Relaxed point defects in SrSnO3 (I4/mcm)

Each is one defect in a periodic cell, named by the atoms that it adds and removes. Nearby atoms may have rearranged, and its site needn't be the most stable one. Unless it was free, the lattice is the bulk crystal's, which may come from another functional.

One O vacancy (O35Sn12Sr12, charge +2), loosely relaxed in r2SCAN:
59
Lattice="2.8377 -8.513 -4.1124 8.513 -2.8377 4.1124 -2.8377 -8.513 4.1124" pbc="T T T"
Sr 2.787 -11.5 -2.038
O 4.424 -9.674 -0.409
O 3.946 -6.863 -0.17
O 1.695 -10.156 -0.139
O 7.331 -10.161 -0.088
Sn 2.84 -14.213 0.019
O 4.02 -12.534 -0.03
Sn 5.65 -11.325 -0.036
Sn 8.518 -8.519 0.018
O 1.177 -7.413 -0.001
O 1.647 -4.501 0.046
Sn 2.816 -2.811 0.015
Sn 2.856 -8.531 0.148
O 1.643 -15.903 0.155
O 1.222 -12.967 0.216
O 6.874 -12.976 0.217
O 9.699 -12.46 0.189
O 6.84 -7.333 0.208
O 1.141 -1.623 0.356
O 3.056 -14.332 2.049
Sr 2.86 -11.407 2.043
Sr 8.366 -11.293 2.013
O 5.523 -11.089 2.009
O 3.025 -3.037 2.045
Sr 5.586 -2.899 2.036
Sr 2.991 -16.985 2.055
O 5.637 -16.86 2.087
O 8.627 -14.426 2.062
Sr 5.69 -14.214 2.078
Sr -0.053 -14.033 2.072
O -0.174 -11.152 2.063
O 3.03 -8.74 2.101
O 8.583 -8.642 2.065
Sr -0.011 -8.491 2.056
Sr 5.729 -8.485 2.148
O -0.169 -5.656 2.066
Sr 2.883 -5.597 2.099
O 5.532 -5.501 2.056
O 1.621 -12.554 3.881
O 7.308 -12.539 3.86
O 1.662 -6.881 3.898
O 7.34 -6.835 3.92
O 7.412 -18.213 4.14
Sn 2.827 -14.195 4.088
Sn 8.514 -14.164 4.096
O 4.5 -13.02 4.071
Sn 5.655 -11.349 4.07
O 1.158 -9.666 4.131
O 6.836 -9.686 4.138
Sn 2.854 -8.525 4.141
Sn 8.508 -8.523 4.116
O 4.513 -7.345 4.078
Sn 5.678 -5.664 4.138
O 6.871 -15.383 4.176
O 4.004 -10.198 4.364
Sr 5.659 -14.225 6.078
O 5.861 -11.571 6.119
Sr 5.654 -8.469 6.157
Sn 5.689 -11.377 8.077

One O vacancy (O35Sn12Sr12, charge +1, atomic moments summing to 0.6 μB), loosely relaxed in r2SCAN:
59
Lattice="2.8377 -8.513 -4.1124 8.513 -2.8377 4.1124 -2.8377 -8.513 4.1124" pbc="T T T"
Sr 2.781 -11.462 -2.044
O 4.488 -9.687 -0.326
O 1.676 -10.189 -0.107
O 7.356 -10.188 -0.061
O 3.962 -6.811 -0.1
Sn 2.849 -14.198 0.015
O 4.001 -12.51 -0.038
Sn 5.673 -11.352 -0.031
Sn 2.84 -8.517 -0.003
Sn 8.509 -8.51 0.014
O 1.665 -4.518 0.018
Sn 2.84 -2.828 0.01
Sn 0.004 -0.009 0.006
O 1.68 -15.883 0.111
O 1.135 -7.388 0.086
O 1.204 -12.986 0.237
O 6.847 -13.02 0.222
O 6.82 -7.358 0.187
O 1.158 -1.668 0.294
Sr 2.962 -16.989 2.048
Sr 2.861 -11.354 2.005
Sr 8.414 -11.304 2.039
O 5.535 -11.15 2.033
O 3.006 -8.699 2.018
O 3.057 -3.051 2.042
O 5.614 -16.854 2.062
O 8.603 -14.434 2.064
O 3.083 -14.336 2.051
Sr 5.686 -14.212 2.099
Sr -0.054 -14.096 2.073
O -0.168 -11.154 2.065
O 8.593 -8.665 2.065
Sr -0.021 -8.498 2.076
Sr 5.688 -8.532 2.092
O -0.188 -5.598 2.065
Sr 2.883 -5.64 2.052
O 5.53 -5.499 2.054
Sr 5.644 -2.889 2.06
O 1.661 -12.527 3.856
O 7.32 -12.522 3.904
O 1.674 -6.863 3.875
O 7.354 -6.822 3.931
O 7.387 -18.17 4.061
Sn 2.842 -14.183 4.092
Sn 8.505 -14.179 4.108
O 4.531 -13.038 4.125
Sn 5.658 -11.349 4.112
O 1.153 -9.652 4.118
O 6.809 -9.67 4.135
Sn 2.848 -8.52 4.095
Sn 8.497 -8.517 4.116
O 4.53 -7.377 4.05
Sn 5.668 -5.683 4.128
O 6.836 -15.352 4.193
O 6.816 -3.969 4.244
O 3.984 -10.204 4.314
Sr 5.685 -14.175 6.144
O 5.81 -11.507 6.199
Sr 5.658 -8.502 6.154

One Sr vacancy (O36Sn12Sr11, charge -2), loosely relaxed in r2SCAN:
59
Lattice="2.8377 -8.513 -4.1124 8.513 -2.8377 4.1124 -2.8377 -8.513 4.1124" pbc="T T T"
Sr 2.816 -11.382 -2.065
O 2.667 -8.523 -2.057
O 4.524 -9.666 -0.194
Sn 0.009 -16.999 0.02
O 1.73 -15.928 -0.028
Sn 2.799 -14.195 0.019
O 3.99 -12.503 -0.007
Sn 0.005 -11.383 0.027
Sn 5.678 -11.344 -0.007
O 1.693 -10.214 0
O 7.361 -10.196 -0.03
Sn 2.835 -8.489 -0.022
Sn 0.033 -5.686 -0.027
O 1.172 -13.019 0.098
O 6.826 -13.034 0.202
O 1.135 -7.389 0.188
O 6.853 -7.334 0.166
O 4.066 -6.904 0.23
O 1.629 -4.471 0.154
O 1.161 -1.683 0.185
Sr 2.875 -16.999 2.043
O 5.516 -16.814 2.048
O 8.645 -14.356 2.044
Sr 2.849 -11.335 2.019
Sr 8.568 -11.319 2.039
Sr 5.67 -8.516 2.024
O 3.084 -14.359 2.051
Sr 5.653 -14.208 2.088
O 5.506 -11.166 2.053
O -0.158 -11.084 2.058
O 2.936 -8.751 2.059
O 8.462 -8.716 2.05
Sr -0.009 -8.529 2.082
O -0.167 -5.564 2.053
Sr 2.859 -5.625 2.055
O 5.572 -5.459 2.058
O 3.018 -2.988 2.06
Sr 5.674 -2.839 2.084
O 7.273 -18.274 3.721
O 7.356 -12.52 3.864
O 1.673 -6.83 3.889
O 7.353 -6.838 3.921
O 1.743 -12.441 3.973
Sn 5.718 -17.021 4.131
O 6.789 -15.295 4.099
Sn 2.807 -14.178 4.083
O 4.532 -13.036 4.094
Sn 0.001 -11.38 4.087
Sn 5.686 -11.348 4.113
Sn 2.83 -8.513 4.106
O 4.525 -7.36 4.056
Sn 5.682 -5.668 4.104
O 6.827 -3.984 4.12
O 1.14 -9.659 4.158
O 6.82 -9.658 4.154
O 4.01 -10.179 4.329
Sr 5.728 -8.469 6.143
Sr 5.694 -14.158 6.153
O 5.859 -11.567 6.164

One Sn vacancy (O36Sn11Sr12, charge -4), loosely relaxed in r2SCAN:
59
Lattice="2.8377 -8.513 -4.1124 8.513 -2.8377 4.1124 -2.8377 -8.513 4.1124" pbc="T T T"
Sr 2.781 -5.953 -2.297
Sr 2.714 -11.118 -2.197
O 2.715 -8.384 -1.913
O 4.557 -9.664 -0.217
O 1.773 -4.596 -0.165
O 1.67 -15.63 -0.115
Sn 2.893 -14.096 -0.028
O 3.956 -12.395 -0.008
Sn 5.696 -11.353 -0.028
O 1.656 -10.182 -0.038
Sn 8.435 -8.47 0.013
O 3.97 -6.766 -0.012
Sn 0.04 -5.681 -0.008
Sn 5.675 -5.675 0
O 7.377 -10.264 0.069
Sn 2.841 -8.494 0.057
O 1.337 -1.731 0.234
O 6.766 -13.094 0.261
O 1.184 -12.947 0.314
O 6.764 -7.387 0.278
O 1.169 -7.336 0.441
Sr 2.488 -17.025 1.768
Sr 8.766 -11.353 1.903
Sr 2.815 -11.28 1.992
O 5.405 -11.162 2.046
O -0.141 -11.039 2.029
Sr 2.847 -5.636 1.97
O -0.078 -5.293 2.015
O 5.381 -16.773 2.055
O 8.597 -14.563 2.099
O 3.065 -14.356 2.051
Sr 5.666 -14.228 2.139
O 8.651 -8.827 2.085
O 3.115 -8.695 2.066
Sr 5.704 -8.578 2.126
O 5.446 -5.51 2.061
O 3.131 -3.093 2.057
Sr -0.256 -8.512 2.206
Sr 8.569 -5.399 2.299
Sr 6.024 -2.839 2.343
O 7.347 -12.525 3.677
O 1.75 -12.475 3.834
O 7.328 -6.919 3.797
O 7.177 -18.131 3.879
O 1.75 -6.766 3.854
O 1.138 -9.599 4.039
Sn 8.475 -14.182 4.123
O 4.543 -13.096 4.12
Sn 0.078 -11.393 4.099
Sn 5.674 -11.368 4.055
Sn 2.818 -8.509 4.14
O 4.559 -7.467 4.129
Sn 5.622 -5.766 4.14
O 6.86 -9.68 4.158
O 6.846 -4.232 4.224
O 6.742 -15.268 4.273
O 3.954 -10.201 4.325
O 5.794 -11.481 6.026
Sr 5.803 -8.741 6.312

One Sn vacancy (O36Sn11Sr12, charge -3, atomic moments summing to 0.9 μB), loosely relaxed in r2SCAN:
59
Lattice="2.8377 -8.513 -4.1124 8.513 -2.8377 4.1124 -2.8377 -8.513 4.1124" pbc="T T T"
Sr 2.791 -5.93 -2.271
Sr 2.712 -11.126 -2.185
O 2.709 -8.389 -1.919
O 4.55 -9.659 -0.22
O 1.756 -4.564 -0.162
O 1.66 -15.635 -0.107
Sn 2.9 -14.1 -0.023
O 3.956 -12.397 -0.02
Sn 5.691 -11.35 -0.032
O 1.656 -10.178 -0.042
Sn 8.418 -8.476 0.025
O 3.965 -6.762 -0.018
Sn 0.035 -5.676 -0.007
Sn 5.675 -5.675 0
O 7.384 -10.271 0.059
Sn 2.841 -8.488 0.063
O 1.33 -1.723 0.23
O 6.769 -13.084 0.252
O 1.186 -12.954 0.311
O 6.756 -7.39 0.28
O 1.176 -7.324 0.423
Sr 2.519 -17.008 1.801
Sr 8.74 -11.373 1.927
Sr 2.828 -11.284 1.982
O 5.414 -11.162 2.041
O -0.144 -11.032 2.031
Sr 2.839 -5.628 1.974
O -0.09 -5.311 2.019
O 3.107 -3.072 2.042
O 5.404 -16.793 2.07
O 8.609 -14.546 2.094
O 3.069 -14.36 2.052
Sr 5.674 -14.235 2.135
O 8.654 -8.834 2.083
O 3.107 -8.695 2.072
Sr 5.69 -8.575 2.135
O 5.443 -5.506 2.06
Sr -0.23 -8.492 2.182
Sr 5.993 -2.855 2.309
O 7.34 -12.536 3.695
O 1.759 -12.472 3.833
O 7.326 -6.911 3.799
O 7.184 -18.141 3.884
O 1.747 -6.775 3.863
Sn 5.673 -11.374 4.049
O 1.131 -9.592 4.049
Sn 8.479 -14.186 4.121
O 4.548 -13.101 4.126
Sn 0.096 -11.388 4.088
Sn 2.822 -8.512 4.144
O 4.559 -7.466 4.141
Sn 5.614 -5.761 4.135
O 6.86 -9.685 4.162
O 6.856 -4.228 4.216
O 6.758 -15.3 4.271
O 3.962 -10.205 4.329
O 5.8 -11.475 6.032
Sr 5.804 -8.734 6.301
Sr 5.721 -13.934 6.384

One interstitial O atom (O37Sn12Sr12, charge -2), loosely relaxed in r2SCAN:
61
Lattice="2.8377 -8.513 -4.1124 8.513 -2.8377 4.1124 -2.8377 -8.513 4.1124" pbc="T T T"
Sr 2.782 -11.366 -2.061
O 2.758 -8.346 -2.016
Sr 2.804 -5.678 -1.992
O 4.57 -9.637 -0.134
O 1.668 -15.858 -0.04
Sn 2.855 -14.177 0.047
O 3.94 -12.454 0.033
Sn 5.671 -11.372 0.027
Sn 11.327 -11.379 0.029
O 1.738 -10.23 -0.012
O 3.952 -6.788 0.019
Sn 0.011 -5.679 0.009
O 1.655 -4.465 -0.03
Sn 2.856 -8.516 0.075
Sn 5.658 -5.653 0.08
O 1.136 -13.059 0.193
O 6.775 -13.061 0.201
O 7.356 -10.231 0.192
O 1.159 -7.35 0.164
O 1.178 -1.66 0.231
O 6.853 -7.302 0.251
Sr 2.822 -17.01 1.997
Sr 8.62 -11.442 2.041
Sr 5.844 -8.719 1.978
Sr 2.824 -5.601 2.037
O 5.243 -17.137 2.15
O 2.94 -14.365 2.098
Sr 5.604 -14.201 2.136
O 8.843 -14.046 2.083
Sr 2.843 -11.297 2.101
O -0.136 -11.159 2.052
O 5.48 -11.249 2.083
O 2.654 -8.85 2.075
O 8.655 -8.652 2.071
Sr 0.086 -8.562 2.122
Sr 8.43 -5.615 2.094
O -0.053 -5.507 2.081
O 5.737 -5.22 2.058
O 2.981 -2.975 2.082
Sr 5.644 -2.754 2.133
O 4.383 -7.204 2.953
O 1.626 -12.532 3.871
O 7.348 -18.191 3.98
O 7.372 -12.478 3.952
O 7.298 -6.884 3.972
O 1.684 -6.799 3.996
Sn 5.672 -17.016 4.114
Sn 8.519 -14.176 4.096
O 4.522 -13.01 4.073
Sn 5.686 -11.354 4.135
Sn 0.024 -11.307 4.115
O 6.84 -9.666 4.145
Sn 5.501 -5.871 4.131
O 6.843 -4.022 4.125
O 6.808 -15.307 4.195
O 1.182 -9.65 4.163
Sn 3.026 -8.361 4.15
O 4.045 -10.143 4.321
O 4.352 -7.251 5.322
O 5.833 -11.485 6.192
Sr 5.898 -8.67 6.304

One interstitial O atom (O37Sn12Sr12, charge -1, atomic moments summing to 0.9 μB), loosely relaxed in r2SCAN:
61
Lattice="2.8377 -8.513 -4.1124 8.513 -2.8377 4.1124 -2.8377 -8.513 4.1124" pbc="T T T"
Sn 2.823 -8.533 -4.088
Sr 2.81 -11.374 -2.027
O 2.787 -8.323 -2.013
Sr 2.835 -5.683 -1.97
O 1.672 -15.87 -0.072
O 4.546 -9.655 -0.129
Sn 2.845 -14.192 0.042
Sn 5.681 -11.365 0.036
O 1.723 -10.219 -0.003
Sn 8.509 -8.508 0.007
Sn 0.01 -5.669 0.012
O 1.681 -4.5 0.007
O 3.971 -12.49 0.055
Sn 2.848 -8.511 0.071
O 3.978 -6.806 0.132
Sn 5.67 -5.647 0.069
O 1.145 -13.052 0.199
O 6.799 -13.054 0.195
O 7.355 -10.215 0.197
O 1.149 -7.36 0.155
O 1.156 -1.677 0.224
O 6.863 -7.299 0.26
Sr 2.797 -17.022 2.013
Sr 5.814 -8.703 1.978
O 5.255 -17.117 2.139
O 2.895 -14.397 2.097
Sr 5.582 -14.2 2.092
O 8.824 -14.129 2.077
Sr 8.611 -11.39 2.084
Sr 2.855 -11.313 2.085
O -0.169 -11.202 2.052
O 5.498 -11.233 2.086
O 2.719 -8.817 2.089
Sr 0.043 -8.576 2.081
O 8.688 -8.616 2.071
Sr 2.816 -5.583 2.079
O -0.064 -5.503 2.082
O 5.746 -5.227 2.056
O 2.979 -2.958 2.089
Sr 5.652 -2.753 2.137
O 4.431 -7.149 3.107
O 1.641 -12.519 3.886
O 7.349 -18.192 3.965
O 4.53 -13.02 4.038
O 7.38 -12.476 3.974
O 7.327 -6.852 3.958
O 1.683 -6.813 3.999
O 6.818 -15.322 4.073
Sn 8.517 -14.181 4.099
Sn 5.68 -11.352 4.133
Sn 0.004 -11.33 4.117
O 1.136 -9.652 4.141
O 6.835 -9.657 4.145
Sn 5.62 -5.728 4.123
Sn 2.892 -8.463 4.157
O 6.82 -3.975 4.168
O 4.022 -10.157 4.312
O 4.311 -7.289 5.155
Sr 5.635 -14.157 6.147
O 5.802 -11.507 6.187
Sr 5.885 -8.632 6.302

One interstitial Sr atom (O36Sn12Sr13, charge +2), loosely relaxed in r2SCAN:
61
Lattice="2.8377 -8.513 -4.1124 8.513 -2.8377 4.1124 -2.8377 -8.513 4.1124" pbc="T T T"
Sr 5.664 -8.564 -2.08
O 2.812 -8.463 -2.067
Sr 3.064 -11.124 -1.895
O 1.489 -15.68 -0.343
O 1.681 -4.54 -0.253
O 4.485 -9.703 -0.174
O 7.362 -10.269 -0.14
O 3.919 -6.778 -0.057
Sn 2.904 -14.184 0.025
O 6.776 -13.081 0.018
Sn 5.681 -11.35 0.024
Sn 2.841 -8.472 0.007
Sn 8.401 -8.523 0.031
Sn 0.033 -5.682 -0.049
O 1.684 -10.126 0.102
O 1.12 -7.367 0.096
O 6.738 -7.418 0.1
O 1.154 -1.667 0.127
O 1.296 -12.856 0.205
O 4.043 -12.508 0.232
O 5.395 -17.023 2.024
O 2.846 -14.508 2.005
Sr 5.667 -14.308 1.973
Sr 0.045 -14.211 1.974
Sr 2.802 -11.308 2.021
Sr 8.556 -11.315 1.978
O -0.234 -11.17 2.018
Sr -0.127 -8.52 1.978
Sr 2.808 -5.662 1.952
O 5.543 -5.668 2.018
Sr 8.488 -5.702 2.042
Sr 5.391 -3.098 2.003
O 2.833 -3.008 2.005
O 8.692 -13.963 2.06
O 5.732 -11.066 2.056
O 8.327 -8.634 2.062
O 3.074 -8.511 2.052
Sr 5.664 -8.491 2.131
O 0.255 -5.337 2.055
O 4.53 -13.133 3.934
O 1.654 -12.532 3.918
O 1.701 -6.822 3.943
O 6.892 -15.438 3.971
Sn 2.81 -14.233 4.038
O 7.369 -12.434 3.963
Sn -0.04 -11.367 4.036
Sn 5.65 -11.431 4.028
O 1.073 -9.647 4.003
Sn 2.752 -8.52 4.04
O 6.757 -3.955 4.009
Sn 8.488 -14.094 4.137
O 3.856 -10.325 4.146
O 7.371 -6.784 4.052
Sn 5.645 -5.635 4.072
Sn 8.488 -2.895 4.126
O 7.227 -18.262 4.253
O 4.555 -7.423 4.402
O 6.767 -9.618 4.458
O 5.592 -11.659 6.123
Sr 4.737 -9.452 6.081
Sr 6.537 -7.649 6.129

One interstitial Sn atom (O36Sn13Sr12, charge +4), loosely relaxed in r2SCAN:
61
Lattice="2.8377 -8.513 -4.1124 8.513 -2.8377 4.1124 -2.8377 -8.513 4.1124" pbc="T T T"
Sn 2.854 -8.599 -4.039
Sr 2.809 -11.435 -2.136
Sr 5.659 -8.553 -2.061
O 2.755 -8.17 -2.024
Sr 3.001 -5.679 -1.789
O 4.017 -12.638 -0.276
O 1.582 -10.206 -0.318
O 4.358 -9.814 -0.319
O 9.794 -10.097 -0.178
Sn 0.176 -5.713 -0.16
Sn 5.627 -11.394 -0.017
Sn 2.782 -8.559 -0.022
Sn 8.443 -8.488 0.032
O 1.585 -15.74 0.077
Sn 2.895 -14.205 0.14
Sn 0.003 -11.291 0.138
O 7.119 -10.002 0.097
Sn 2.892 -2.822 0.056
O 4.11 -6.936 0.177
O 1.636 -4.435 0.202
O 1.187 -7.357 0.311
O 1.35 -1.555 0.346
O 1.296 -12.906 0.429
O 6.878 -12.94 0.385
O 6.996 -7.139 0.37
Sr 5.491 -8.656 1.601
O 8.513 -15.013 1.712
O -0.782 -5.654 1.725
Sr 2.796 -11.399 1.943
O 5.276 -11.248 2.036
Sr 8.594 -11.24 1.987
O 2.884 -8.914 2.038
O 9.01 -8.642 1.995
O 5.549 -5.121 2.034
O 5.551 -16.73 2.056
O 3.115 -14.412 2.122
O -0.178 -11.042 2.126
Sr 2.934 -5.597 2.055
O 3.155 -3.02 2.088
Sr 5.71 -14.17 2.219
Sr -0.003 -8.478 2.21
Sr 8.458 -17.085 3.128
O 6.923 -9.709 3.583
O 4.465 -7.246 3.566
O 7.213 -6.99 3.574
O 7.296 -12.608 3.717
O 1.55 -6.917 3.683
O 1.572 -12.615 3.76
Sn 5.632 -5.482 3.975
Sn 5.73 -11.358 4.071
Sn 2.82 -8.448 4.069
O 6.965 -15.41 4.154
Sn 2.863 -14.128 4.16
O 4.438 -12.852 4.154
O 1.377 -9.796 4.276
O 7.059 -4.254 4.502
O 4.497 -9.681 4.636
Sn 5.972 -8.206 4.609
Sr 5.691 -14.137 6.093
Sr 2.841 -11.139 6.111
O 5.939 -11.503 6.184

One interstitial Sn atom (O36Sn13Sr12, charge +2), loosely relaxed in r2SCAN:
61
Lattice="2.8377 -8.513 -4.1124 8.513 -2.8377 4.1124 -2.8377 -8.513 4.1124" pbc="T T T"
Sn 2.871 -8.58 -4.062
Sr 2.727 -11.439 -2.114
O 2.807 -8.158 -2.047
Sr 2.953 -5.597 -1.777
O 4.035 -12.536 -0.282
O 1.648 -10.15 -0.257
O 4.445 -9.731 -0.281
Sn 5.668 -11.381 -0.056
O 9.871 -10.003 -0.097
Sn 2.934 -14.172 0.027
Sn 0.01 -11.253 0.023
Sn 2.814 -8.514 -0.046
Sn 8.463 -8.5 0.044
Sn 0.103 -5.679 -0.024
O 1.641 -15.789 0.051
O 1.686 -4.451 0.146
O 6.834 -13.031 0.208
O 7.215 -10.087 0.172
O 1.167 -7.347 0.187
O 6.871 -7.295 0.194
O 4.074 -6.859 0.159
O 1.189 -1.688 0.251
O 1.371 -12.818 0.472
Sr 5.526 -8.651 1.652
Sr 2.834 -11.342 1.915
O 5.588 -16.889 2.034
O 8.533 -14.561 2.031
O 5.345 -11.375 1.977
Sr 8.619 -11.224 2.025
O 2.821 -8.809 1.982
O -0.331 -5.629 2.026
O 3.219 -2.932 2.045
Sr 2.839 -16.983 2.051
O 3.086 -14.364 2.067
Sr 5.729 -14.241 2.115
O -0.186 -11.082 2.07
Sr -0.05 -8.462 2.093
O 8.88 -8.52 2.071
Sr 2.949 -5.575 2.082
O 5.655 -5.272 2.06
Sr 8.555 -16.98 3.268
O 6.902 -9.764 3.607
O 4.438 -7.293 3.608
O 1.656 -12.527 3.8
O 7.368 -12.487 3.829
O 7.17 -7.03 3.842
O 1.704 -6.818 3.854
Sn 5.669 -11.446 4.015
Sn 2.749 -8.516 4.029
Sn 2.88 -14.133 4.133
O 4.606 -13.11 4.134
Sn 0.044 -11.3 4.136
O 4.065 -10.122 4.128
O 1.085 -9.582 4.138
Sn 5.658 -5.585 4.081
O 6.914 -15.39 4.184
O 6.973 -4.144 4.359
Sn 5.709 -8.5 4.726
Sr 5.698 -14.2 6.175
O 5.812 -11.471 6.151
Sr 2.934 -11.227 6.209

One interstitial Sn atom (O36Sn13Sr12, charge +3, atomic moments summing to 0.8 μB), loosely relaxed in r2SCAN:
61
Lattice="2.8377 -8.513 -4.1124 8.513 -2.8377 4.1124 -2.8377 -8.513 4.1124" pbc="T T T"
Sr 2.778 -11.437 -2.119
O 2.795 -8.136 -2.041
Sr 2.979 -5.618 -1.777
O 4.031 -12.577 -0.25
O 1.622 -10.173 -0.289
O 4.406 -9.759 -0.306
O 9.814 -10.069 -0.156
Sn 0.142 -5.695 -0.054
O 1.616 -15.786 0.05
Sn 2.901 -14.188 0.032
Sn 5.647 -11.376 -0.045
Sn 0.006 -11.286 0.024
Sn 2.801 -8.531 -0.043
Sn 8.448 -8.499 0.039
O 7.162 -10.041 0.137
Sn 0.02 -0.08 0.052
O 1.178 -7.362 0.247
O 4.087 -6.884 0.183
O 1.675 -4.446 0.154
O 6.853 -12.977 0.283
O 6.925 -7.226 0.303
O 1.265 -1.627 0.289
O 9.879 -12.729 0.374
O 1.332 -12.862 0.454
Sr 5.503 -8.663 1.649
O 8.525 -14.77 1.931
Sr 2.813 -11.375 1.903
Sr 2.813 -17.018 2.034
O 5.6 -16.816 2.036
O 5.318 -11.283 2.001
Sr 8.613 -11.214 2.004
O 2.863 -8.861 1.999
O -0.493 -5.61 1.956
O 3.081 -14.398 2.069
Sr 5.713 -14.209 2.146
O -0.177 -11.067 2.067
O 8.921 -8.585 2.055
Sr -0.023 -8.479 2.145
Sr 2.958 -5.564 2.071
O 5.636 -5.202 2.063
O 3.174 -2.976 2.055
Sr 8.503 -17.039 3.232
O 7.327 -12.562 3.721
O 6.921 -9.741 3.694
O 4.45 -7.256 3.654
O 1.626 -6.866 3.732
O 1.641 -12.548 3.795
O 7.165 -7.038 3.757
Sn 5.697 -11.421 4.034
Sn 2.769 -8.483 4.032
Sn 2.873 -14.137 4.136
O 4.541 -13.02 4.121
Sn 0.045 -11.314 4.129
Sn 5.654 -5.521 4.05
O 6.926 -15.409 4.187
O 1.21 -9.679 4.21
O 4.265 -9.913 4.298
Sn 5.823 -8.344 4.689
Sr 5.686 -14.194 6.125
Sr 2.864 -11.175 6.122
O 5.86 -11.49 6.154

O in place of one Sr atom (O37Sn12Sr11, charge -2), loosely relaxed in r2SCAN:
60
Lattice="2.8377 -8.513 -4.1124 8.513 -2.8377 4.1124 -2.8377 -8.513 4.1124" pbc="T T T"
O 2.834 -8.67 -2.06
Sr 2.817 -11.392 -1.97
O 1.184 -12.986 -0.07
O 7.382 -10.149 -0.07
O 4.542 -9.636 -0.07
O 1.797 -15.992 -0.004
Sn 2.789 -14.207 0.049
Sn -0.014 -11.342 0.036
Sn 5.687 -11.315 0.016
O 1.717 -10.211 0.034
Sn 2.838 -8.474 -0.02
O 1.106 -7.408 0.027
Sn 0.034 -5.668 0
Sn 5.611 -5.636 -0.016
Sn 2.853 -2.899 -0.017
O 6.834 -12.998 0.145
O 4.006 -12.507 0.07
Sn 8.424 -8.353 0.067
O 6.702 -7.344 0.094
O 1.696 -4.549 0.094
O 1.138 -1.843 0.155
O 4.012 -6.858 0.279
O 10.047 -9.431 0.582
Sr 8.609 -11.244 2.001
Sr 0.059 -8.525 2.04
Sr 2.863 -17 2.088
O 5.603 -16.788 2.111
O 3.004 -14.32 2.069
O 8.556 -14.263 2.062
Sr 5.649 -14.127 2.064
Sr 2.882 -11.293 2.062
O 5.567 -11.16 2.075
O -0.066 -11.094 2.069
O 2.819 -8.681 2.092
Sr 5.604 -8.503 2.07
O 8.196 -8.463 2.115
O -0.012 -5.652 2.082
Sr 8.496 -5.682 2.114
Sr 2.825 -5.626 2.122
O 5.663 -5.483 2.079
O 2.945 -2.983 2.082
Sr 5.659 -2.832 2.072
O 7.515 -18.485 3.35
O 7.426 -12.447 3.856
O 1.771 -12.405 4.03
O 4.51 -7.315 4.042
O 1.702 -6.8 4.023
O 6.711 -15.169 4.139
O 4.518 -13.022 4.076
Sn 5.725 -11.358 4.145
Sn -2.7 -8.632 4.115
Sn 5.69 -5.622 4.129
O 6.839 -3.943 4.126
O 1.148 -9.668 4.244
O 6.814 -9.631 4.213
Sn 2.826 -8.498 4.16
O 7.359 -6.8 4.173
O 4.026 -10.165 4.307
O 5.977 -11.713 6.144
Sr 5.788 -8.326 6.068

O in place of one Sr atom (O37Sn12Sr11, charge -4), loosely relaxed in r2SCAN:
60
Lattice="2.8377 -8.513 -4.1124 8.513 -2.8377 4.1124 -2.8377 -8.513 4.1124" pbc="T T T"
Sr 2.868 -11.399 -2.071
O 2.725 -8.787 -2.056
O 6.825 -7.328 -0.274
O 4.048 -12.516 -0.197
O 1.209 -13 -0.133
O 4.538 -9.695 -0.082
Sn 2.835 -14.189 0.011
Sn 0.026 -11.401 0.036
Sn 5.717 -11.381 0.008
O 1.721 -10.234 0.048
Sn 2.832 -8.49 -0.046
Sn 0.041 -16.911 0.06
O 6.865 -13.062 0.11
O 4.065 -6.894 0.12
O 1.227 -1.638 0.104
O 1.799 -15.929 0.217
O 7.376 -10.179 0.177
O 1.617 -4.425 0.215
Sn 8.677 -8.519 0.311
O 1.223 -7.351 0.351
Sr 5.594 -8.456 1.9
O 3.093 -13.928 2.023
Sr 8.562 -11.53 2.039
Sr 2.872 -11.343 2.045
O 9.54 -9.367 1.997
O 7.822 -7.651 2.025
Sr 2.755 -5.72 2.02
O 5.549 -5.6 2.048
Sr 2.954 -17.127 2.064
O 5.592 -16.988 2.065
Sr 5.651 -14.305 2.14
O 8.502 -14.161 2.059
O 5.486 -11.442 2.051
O -0.04 -11.174 2.072
O 2.953 -8.661 2.084
Sr 0.054 -8.483 2.131
O -0.084 -5.859 2.098
O 3.082 -2.814 2.069
O 7.337 -18.26 3.563
Sn 8.659 -8.545 3.694
O 6.912 -9.683 3.83
O 7.429 -12.498 4.044
O 6.907 -4.007 3.963
O 6.81 -15.27 4.122
Sn 2.854 -14.178 4.071
O 1.786 -12.436 4.074
Sn 0.048 -11.386 4.095
Sn 5.755 -11.346 4.1
O 1.204 -9.681 4.102
O 4.585 -7.402 4.074
O 1.744 -6.826 4.074
Sn 5.728 -5.707 4.086
O 4.061 -10.217 4.223
Sn 2.891 -8.526 4.152
O 4.584 -13.022 4.273
O 7.355 -6.875 4.388
Sr 5.9 -8.489 6.006
Sr 2.889 -11.251 6.216
O 6.023 -11.327 6.159
Sr 5.774 -13.97 6.253
